Relaxed structures from a DFT study of Ti(cyclo[CCHCHCHCH])Cp adsorbed on Al-terminated Al3Ti(110)

They can include metastable forms and reference structures, such as a clean host or a free molecule. Learned potentials proposed many of the starting structures, and made any amorphous part.

A slab (Al88C10H9Ti25, net moment 0.4 μB), relaxed in rev-vdW-DF2 with the first 64 atoms held:
132
Lattice="13.8447 0 0 -3.1364 13.4847 0 0 0 27.5" pbc="T T F"
Al 2.4 0.843 6
Al 9.322 0.843 6
Al 0.277 2.528 6
Al 7.2 2.528 6
Al 5.077 4.214 6
Al 11.999 4.214 6
Al 2.954 5.9 6
Al 9.877 5.9 6
Al 0.832 7.585 6
Al 7.754 7.585 6
Al -1.291 9.271 6
Al 5.631 9.271 6
Al 3.509 10.956 6
Al 10.431 10.956 6
Al 1.386 12.642 6
Al 8.309 12.642 6
Al 0 0 7.355
Ti 6.922 0 7.355
Al 4.8 1.686 7.355
Ti 11.722 1.686 7.355
Ti 2.677 3.371 7.355
Al 9.599 3.371 7.355
Al 0.554 5.057 7.355
Ti 7.477 5.057 7.355
Ti -1.568 6.742 7.355
Al 5.354 6.742 7.355
Ti 3.232 8.428 7.355
Al 10.154 8.428 7.355
Al 1.109 10.114 7.355
Ti 8.031 10.114 7.355
Ti -1.014 11.799 7.355
Al 5.909 11.799 7.355
Al 2.4 0.843 8.71
Al 9.322 0.843 8.71
Al 0.277 2.528 8.71
Al 7.2 2.528 8.71
Al 5.077 4.214 8.71
Al 11.999 4.214 8.71
Al 2.954 5.9 8.71
Al 9.877 5.9 8.71
Al 0.832 7.585 8.71
Al 7.754 7.585 8.71
Al -1.291 9.271 8.71
Al 5.631 9.271 8.71
Al 3.509 10.956 8.71
Al 10.431 10.956 8.71
Al 1.386 12.642 8.71
Al 8.309 12.642 8.71
Ti 0 0 10.066
Al 6.922 0 10.066
Ti 4.8 1.686 10.066
Al 11.722 1.686 10.066
Al 2.677 3.371 10.066
Ti 9.599 3.371 10.066
Ti 0.554 5.057 10.066
Al 7.477 5.057 10.066
Al -1.568 6.742 10.066
Ti 5.354 6.742 10.066
Al 3.232 8.428 10.066
Ti 10.154 8.428 10.066
Ti 1.109 10.114 10.066
Al 8.031 10.114 10.066
Al -1.014 11.799 10.066
Ti 5.909 11.799 10.066
Al 2.394 0.841 11.411
Al 9.322 0.84 11.387
Al 0.272 2.527 11.415
Al 7.199 2.537 11.431
Al 5.074 4.227 11.41
Al 11.998 4.21 11.413
Al 2.952 5.903 11.415
Al 9.877 5.899 11.414
Al 0.837 7.588 11.415
Al 7.756 7.582 11.416
Al -1.281 9.269 11.415
Al 5.638 9.265 11.403
Al 10.441 10.949 11.405
Al 3.505 10.955 11.44
Al 1.385 12.64 11.387
Al 8.306 12.627 11.433
Ti 6.917 0.013 12.732
Ti 11.718 1.673 12.755
Ti 2.675 3.374 12.787
Ti 7.471 5.052 12.787
Ti -1.561 6.737 12.781
Ti 3.249 8.44 12.794
Ti 8.05 10.1 12.762
Ti -0.993 11.805 12.791
Al 4.792 1.71 12.918
Al 5.927 11.804 12.884
Al 9.595 3.377 12.961
Al 0.555 5.056 12.971
Al 5.357 6.736 12.961
Al 10.169 8.416 12.962
Al 1.138 10.133 13
Al 10.707 13.479 12.994
Al 2.404 0.847 14.049
Al 10.451 10.933 14.044
Al 1.437 12.681 14.026
Al 9.35 0.905 14.077
Al 0.262 2.521 14.065
Al 7.166 2.525 14.112
Al 5.071 4.22 14.062
Al 11.997 4.197 14.061
Al 2.955 5.905 14.065
Al 9.885 5.894 14.064
Al 0.839 7.588 14.063
Al 7.774 7.58 14.063
Al -1.276 9.266 14.061
Al 5.669 9.26 14.051
Al 3.558 10.931 14.141
Al 8.329 12.62 14.207
Ti 4.062 13.393 15.523
C 9.342 0.166 15.996
H 6.877 11.479 16.002
C 7.155 12.529 16.125
H 4.68 1.555 16.384
H 1.173 12.365 16.545
C 9.998 1.256 16.654
H 9.613 2.278 16.687
C 5.375 0.837 16.818
C 2.068 12.911 16.845
C 8.268 12.971 16.902
C 11.231 0.848 17.192
H 9.101 12.344 17.221
C 6.609 1.14 17.446
C 3.205 12.337 17.485
H 7.021 2.135 17.591
H 11.944 1.487 17.711
H 3.359 11.279 17.681
C 4.062 13.398 17.872
H 5.005 13.296 18.401

A slab (Al88C10H9Ti25), relaxed in rev-vdW-DF2 with the first 64 atoms held:
132
Lattice="13.8447 0 0 -3.1364 13.4847 0 0 0 27.5" pbc="T T F"
Al 2.4 0.843 6
Al 9.322 0.843 6
Al 0.277 2.528 6
Al 7.2 2.528 6
Al 5.077 4.214 6
Al 11.999 4.214 6
Al 2.954 5.9 6
Al 9.877 5.9 6
Al 0.832 7.585 6
Al 7.754 7.585 6
Al -1.291 9.271 6
Al 5.631 9.271 6
Al 3.509 10.956 6
Al 10.431 10.956 6
Al 1.386 12.642 6
Al 8.309 12.642 6
Al 0 0 7.355
Ti 6.922 0 7.355
Al 4.8 1.686 7.355
Ti 11.722 1.686 7.355
Ti 2.677 3.371 7.355
Al 9.599 3.371 7.355
Al 0.554 5.057 7.355
Ti 7.477 5.057 7.355
Ti -1.568 6.742 7.355
Al 5.354 6.742 7.355
Ti 3.232 8.428 7.355
Al 10.154 8.428 7.355
Al 1.109 10.114 7.355
Ti 8.031 10.114 7.355
Ti -1.014 11.799 7.355
Al 5.909 11.799 7.355
Al 2.4 0.843 8.71
Al 9.322 0.843 8.71
Al 0.277 2.528 8.71
Al 7.2 2.528 8.71
Al 5.077 4.214 8.71
Al 11.999 4.214 8.71
Al 2.954 5.9 8.71
Al 9.877 5.9 8.71
Al 0.832 7.585 8.71
Al 7.754 7.585 8.71
Al -1.291 9.271 8.71
Al 5.631 9.271 8.71
Al 3.509 10.956 8.71
Al 10.431 10.956 8.71
Al 1.386 12.642 8.71
Al 8.309 12.642 8.71
Ti 0 0 10.066
Al 6.922 0 10.066
Ti 4.8 1.686 10.066
Al 11.722 1.686 10.066
Al 2.677 3.371 10.066
Ti 9.599 3.371 10.066
Ti 0.554 5.057 10.066
Al 7.477 5.057 10.066
Al -1.568 6.742 10.066
Ti 5.354 6.742 10.066
Al 3.232 8.428 10.066
Ti 10.154 8.428 10.066
Ti 1.109 10.114 10.066
Al 8.031 10.114 10.066
Al -1.014 11.799 10.066
Ti 5.909 11.799 10.066
Al 2.401 0.837 11.415
Al 9.322 0.831 11.404
Al 0.287 2.52 11.403
Al 7.188 2.524 11.442
Al 5.077 4.21 11.394
Al 12.02 4.216 11.441
Al 2.962 5.903 11.415
Al 9.878 5.915 11.392
Al 0.836 7.592 11.409
Al 7.749 7.575 11.445
Al -1.285 9.273 11.407
Al 5.631 9.273 11.404
Al 3.503 10.961 11.41
Al 10.432 10.954 11.417
Al 1.386 12.64 11.41
Al 8.315 12.639 11.411
Ti -1.531 6.752 12.738
Ti 6.917 0.004 12.768
Ti 11.726 1.681 12.789
Ti 2.683 3.369 12.776
Al 9.616 3.382 12.772
Ti 7.477 5.028 12.763
Ti 3.229 8.435 12.779
Ti 8.021 10.117 12.787
Ti -1.017 11.794 12.786
Al 5.369 6.757 12.944
Al 4.814 1.693 12.979
Al 0.555 5.046 12.975
Al 10.143 8.409 12.96
Al 1.107 10.114 12.969
Al 5.9 11.813 12.975
Al -3.135 13.482 12.968
Al 0.306 2.525 14.044
Al 5.05 4.219 14.028
Al 10.021 5.883 14.038
Al 5.603 9.293 14.04
Al 8.302 12.633 14.05
Al 2.405 0.838 14.061
Al 9.322 0.909 14.052
Al 7.22 2.542 14.135
Al 12 4.163 14.132
Al 2.953 5.906 14.06
Al 0.829 7.579 14.057
Al -1.298 9.26 14.057
Al 3.5 10.971 14.059
Al 10.429 10.955 14.069
Al 1.386 12.648 14.057
Al 7.729 7.658 14.178
Ti 9.499 3.567 15.497
H 6.88 5.812 15.865
C 9.154 5.76 15.883
C 7.81 6.367 16.006
H 9.294 0.587 16.627
H 11.753 1.7 16.561
H 11.101 6.59 16.605
C 10.014 6.684 16.559
C 7.923 7.549 16.802
C 9.546 1.61 16.904
C 10.849 2.173 16.934
C 9.279 7.749 17.109
H 7.09 8.172 17.126
C 8.639 2.564 17.453
C 10.755 3.467 17.5
H 7.57 2.419 17.593
H 11.58 4.158 17.654
H 9.691 8.595 17.656
C 9.39 3.704 17.836
H 8.996 4.603 18.301

A slab (Al88C10H9Ti25, net moment 0.1 μB), relaxed in rev-vdW-DF2 with the first 64 atoms held:
132
Lattice="13.8447 0 0 -3.1364 13.4847 0 0 0 27.5" pbc="T T F"
Al 2.4 0.843 6
Al 9.322 0.843 6
Al 0.277 2.528 6
Al 7.2 2.528 6
Al 5.077 4.214 6
Al 11.999 4.214 6
Al 2.954 5.9 6
Al 9.877 5.9 6
Al 0.832 7.585 6
Al 7.754 7.585 6
Al -1.291 9.271 6
Al 5.631 9.271 6
Al 3.509 10.956 6
Al 10.431 10.956 6
Al 1.386 12.642 6
Al 8.309 12.642 6
Al 0 0 7.355
Ti 6.922 0 7.355
Al 4.8 1.686 7.355
Ti 11.722 1.686 7.355
Ti 2.677 3.371 7.355
Al 9.599 3.371 7.355
Al 0.554 5.057 7.355
Ti 7.477 5.057 7.355
Ti -1.568 6.742 7.355
Al 5.354 6.742 7.355
Ti 3.232 8.428 7.355
Al 10.154 8.428 7.355
Al 1.109 10.114 7.355
Ti 8.031 10.114 7.355
Ti -1.014 11.799 7.355
Al 5.909 11.799 7.355
Al 2.4 0.843 8.71
Al 9.322 0.843 8.71
Al 0.277 2.528 8.71
Al 7.2 2.528 8.71
Al 5.077 4.214 8.71
Al 11.999 4.214 8.71
Al 2.954 5.9 8.71
Al 9.877 5.9 8.71
Al 0.832 7.585 8.71
Al 7.754 7.585 8.71
Al -1.291 9.271 8.71
Al 5.631 9.271 8.71
Al 3.509 10.956 8.71
Al 10.431 10.956 8.71
Al 1.386 12.642 8.71
Al 8.309 12.642 8.71
Ti 0 0 10.066
Al 6.922 0 10.066
Ti 4.8 1.686 10.066
Al 11.722 1.686 10.066
Al 2.677 3.371 10.066
Ti 9.599 3.371 10.066
Ti 0.554 5.057 10.066
Al 7.477 5.057 10.066
Al -1.568 6.742 10.066
Ti 5.354 6.742 10.066
Al 3.232 8.428 10.066
Ti 10.154 8.428 10.066
Ti 1.109 10.114 10.066
Al 8.031 10.114 10.066
Al -1.014 11.799 10.066
Ti 5.909 11.799 10.066
Al 2.4 0.841 11.417
Al 9.319 0.842 11.416
Al 0.277 2.542 11.401
Al 7.199 2.525 11.416
Al 5.08 4.207 11.415
Al 12.004 4.228 11.394
Al 2.95 5.891 11.404
Al 9.889 5.907 11.394
Al 7.767 7.588 11.401
Al 5.63 9.271 11.417
Al 3.507 10.953 11.409
Al 10.424 10.95 11.403
Al 1.382 12.639 11.411
Al 8.301 12.643 11.414
Al 0.823 7.579 11.454
Al -1.295 9.261 11.455
Ti 11.724 1.688 12.781
Ti 2.69 3.361 12.782
Ti 7.478 5.06 12.781
Ti 3.239 8.417 12.765
Ti 8.018 10.124 12.781
Ti -1.027 11.802 12.765
Ti 3.78 13.478 12.785
Al 0.576 5.044 12.886
Ti -1.565 6.748 12.929
Al 5.351 6.733 12.949
Al 10.136 8.446 12.887
Al 1.095 10.095 12.919
Al 10.7 13.48 12.949
Al 4.804 1.68 12.97
Al 9.602 3.374 12.991
Al 5.903 11.803 12.968
Al 0.307 2.49 14.03
Al 12.023 4.142 14.017
Al 9.802 5.906 14.016
Al 7.709 7.605 14.031
Al 2.411 0.818 14.069
Al 9.312 0.843 14.065
Al 7.202 2.518 14.065
Al 5.098 4.201 14.063
Al 2.994 5.877 14.057
Al 0.933 7.576 14.146
Al 5.606 9.277 14.068
Al -1.324 9.366 14.149
Al 3.506 10.953 14.053
Al 10.397 10.99 14.055
Al 1.382 12.635 14.057
Al 8.291 12.66 14.063
C 11.827 6.176 15.095
H -0.213 4.926 15.718
H 10.203 7.647 15.728
C -1.136 5.43 16.016
C 10.904 6.862 16.022
H 1.914 9.219 16.142
Ti -0.815 7.689 16.301
H -0.296 10.775 16.287
C 1.052 9.043 16.783
C -0.121 9.862 16.853
C 12.347 5.682 17.362
C 11.237 6.562 17.365
C 0.957 8.056 17.805
C -0.931 9.365 17.916
H 1.687 7.273 18
H -0.984 5.29 18.237
H 10.745 6.973 18.245
H -1.893 9.767 18.225
C -0.249 8.272 18.514
H -0.611 7.678 19.349

A slab (Al88C10H9Ti25, net moment 1.1 μB), relaxed in rev-vdW-DF2 with the first 64 atoms held:
132
Lattice="13.8447 0 0 -3.1364 13.4847 0 0 0 27.5" pbc="T T F"
Al 2.4 0.843 6
Al 9.322 0.843 6
Al 0.277 2.528 6
Al 7.2 2.528 6
Al 5.077 4.214 6
Al 11.999 4.214 6
Al 2.954 5.9 6
Al 9.877 5.9 6
Al 0.832 7.585 6
Al 7.754 7.585 6
Al -1.291 9.271 6
Al 5.631 9.271 6
Al 3.509 10.956 6
Al 10.431 10.956 6
Al 1.386 12.642 6
Al 8.309 12.642 6
Al 0 0 7.355
Ti 6.922 0 7.355
Al 4.8 1.686 7.355
Ti 11.722 1.686 7.355
Ti 2.677 3.371 7.355
Al 9.599 3.371 7.355
Al 0.554 5.057 7.355
Ti 7.477 5.057 7.355
Ti -1.568 6.742 7.355
Al 5.354 6.742 7.355
Ti 3.232 8.428 7.355
Al 10.154 8.428 7.355
Al 1.109 10.114 7.355
Ti 8.031 10.114 7.355
Ti -1.014 11.799 7.355
Al 5.909 11.799 7.355
Al 2.4 0.843 8.71
Al 9.322 0.843 8.71
Al 0.277 2.528 8.71
Al 7.2 2.528 8.71
Al 5.077 4.214 8.71
Al 11.999 4.214 8.71
Al 2.954 5.9 8.71
Al 9.877 5.9 8.71
Al 0.832 7.585 8.71
Al 7.754 7.585 8.71
Al -1.291 9.271 8.71
Al 5.631 9.271 8.71
Al 3.509 10.956 8.71
Al 10.431 10.956 8.71
Al 1.386 12.642 8.71
Al 8.309 12.642 8.71
Ti 0 0 10.066
Al 6.922 0 10.066
Ti 4.8 1.686 10.066
Al 11.722 1.686 10.066
Al 2.677 3.371 10.066
Ti 9.599 3.371 10.066
Ti 0.554 5.057 10.066
Al 7.477 5.057 10.066
Al -1.568 6.742 10.066
Ti 5.354 6.742 10.066
Al 3.232 8.428 10.066
Ti 10.154 8.428 10.066
Ti 1.109 10.114 10.066
Al 8.031 10.114 10.066
Al -1.014 11.799 10.066
Ti 5.909 11.799 10.066
Al 2.392 0.841 11.416
Al 9.316 0.858 11.439
Al 0.277 2.529 11.418
Al 7.214 2.536 11.392
Al 12.007 4.219 11.406
Al 2.954 5.893 11.409
Al 9.875 5.909 11.425
Al 0.83 7.582 11.415
Al 7.756 7.591 11.399
Al -1.292 9.269 11.413
Al 5.631 9.267 11.418
Al 3.505 10.952 11.41
Al 10.428 10.956 11.414
Al 1.382 12.636 11.407
Al 8.306 12.65 11.42
Al 5.089 4.207 11.458
Ti 3.753 13.452 12.72
Ti 11.722 1.692 12.779
Ti 2.679 3.367 12.791
Al 9.631 3.403 12.844
Ti 7.492 5.082 12.763
Ti 12.271 6.738 12.796
Ti 3.229 8.422 12.784
Ti 8.025 10.126 12.786
Ti -1.019 11.797 12.783
Al 5.351 6.73 12.945
Al -0.002 0.004 12.961
Al 4.792 1.663 12.965
Al 0.561 5.057 12.96
Al 10.148 8.432 12.968
Al 1.103 10.106 12.958
Al 5.892 11.813 12.999
Al 7.194 2.573 13.996
Al 7.745 7.606 14.029
Al 2.398 0.841 14.067
Al 9.326 0.872 14.127
Al 0.277 2.527 14.066
Al 5.086 4.193 14.144
Al 12.007 4.22 14.05
Al 2.959 5.899 14.05
Al 9.847 5.877 14.095
Al 0.829 7.582 14.066
Al -1.296 9.272 14.065
Al 5.625 9.271 14.061
Al 3.499 10.954 14.059
Al 10.429 10.965 14.064
Al 1.376 12.635 14.056
Al 8.306 12.653 14.072
C 8.307 1.97 15.678
H 5.641 6.457 15.9
H 10.108 3.279 16.074
H 6.507 0.792 16.371
C 9.235 2.763 16.473
Ti 7.16 3.811 16.545
C 7.34 1.444 16.633
C 5.923 5.833 16.746
H 4.143 4.485 16.997
C 5.129 4.802 17.33
H 7.919 6.673 17.328
C 7.115 5.964 17.511
C 8.848 2.708 17.82
C 7.665 1.911 17.917
C 5.834 4.294 18.446
C 7.056 5.018 18.564
H 9.368 3.179 18.651
H 7.123 1.692 18.834
H 5.49 3.504 19.107
H 7.805 4.88 19.339
